Relaxed crystal structures

Mn3Pd20P6 (Fm-3m), relaxed in r2SCAN:
{"group": "Fm-3m", "cell": {"a": 11.998}, "sites": [["Mn", "4a", 0, 0, 0], ["Mn", "8c", 0.25, 0.25, 0.25], ["Pd", "32f", 0.3819, 0.3819, 0.3819], ["Pd", "48h", 0, 0.1713, 0.1713], ["P", "24e", 0.2649, 0, 0]]}

MnPd6Tl (I4mm), relaxed in r2SCAN:
{"group": "I4mm", "cell": {"a": 3.997, "c": 15.742}, "sites": [["Mn", "2a", 0, 0, 0], ["Pd", "2a", 0, 0, 0.2502], ["Pd", "2a", 0, 0, 0.5018], ["Pd", "4b", 0, 0.5, 0.1208], ["Pd", "4b", 0, 0.5, 0.3816], ["Tl", "2a", 0, 0, 0.7516]]}

TaMn2Pd9 (P4/mmm), relaxed in r2SCAN:
{"group": "P4/mmm", "cell": {"a": 3.916, "c": 11.741}, "sites": [["Ta", "1a", 0, 0, 0], ["Mn", "2g", 0, 0, 0.3386], ["Pd", "1c", 0.5, 0.5, 0], ["Pd", "2e", 0, 0.5, 0.5], ["Pd", "2h", 0.5, 0.5, 0.331], ["Pd", "4i", 0, 0.5, 0.1629]]}

TaMn2Pd9 (I4/mmm), relaxed in r2SCAN:
{"group": "I4/mmm", "cell": {"a": 3.937, "c": 23.297}, "sites": [["Ta", "2a", 0, 0, 0], ["Mn", "4e", 0, 0, 0.3332], ["Pd", "2b", 0, 0, 0.5], ["Pd", "4e", 0, 0, 0.1673], ["Pd", "4d", 0, 0.5, 0.25], ["Pd", "8g", 0, 0.5, 0.0815]]}

Mg2MnPd6 (Pnma), relaxed in r2SCAN:
{"group": "Pnma", "cell": {"a": 5.468, "b": 12.329, "c": 8.096}, "sites": [["Mn", "4c", 0.6615, 0.25, 0.0965], ["Mg", "8d", 0.6626, 0.5837, 0.0975], ["Pd", "4c", 0.0758, 0.25, 0.7341], ["Pd", "8d", 0.0742, 0.585, 0.736], ["Pd", "4c", 0.1521, 0.25, 0.0748], ["Pd", "8d", 0.1543, 0.5837, 0.0728]]}

Mn2Pd9Sb (P4/mmm), relaxed in r2SCAN:
{"group": "P4/mmm", "cell": {"a": 3.961, "c": 11.709}, "sites": [["Sb", "1a", 0, 0, 0], ["Mn", "2g", 0, 0, 0.3388], ["Pd", "1c", 0.5, 0.5, 0], ["Pd", "2e", 0, 0.5, 0.5], ["Pd", "2h", 0.5, 0.5, 0.3355], ["Pd", "4i", 0, 0.5, 0.1717]]}
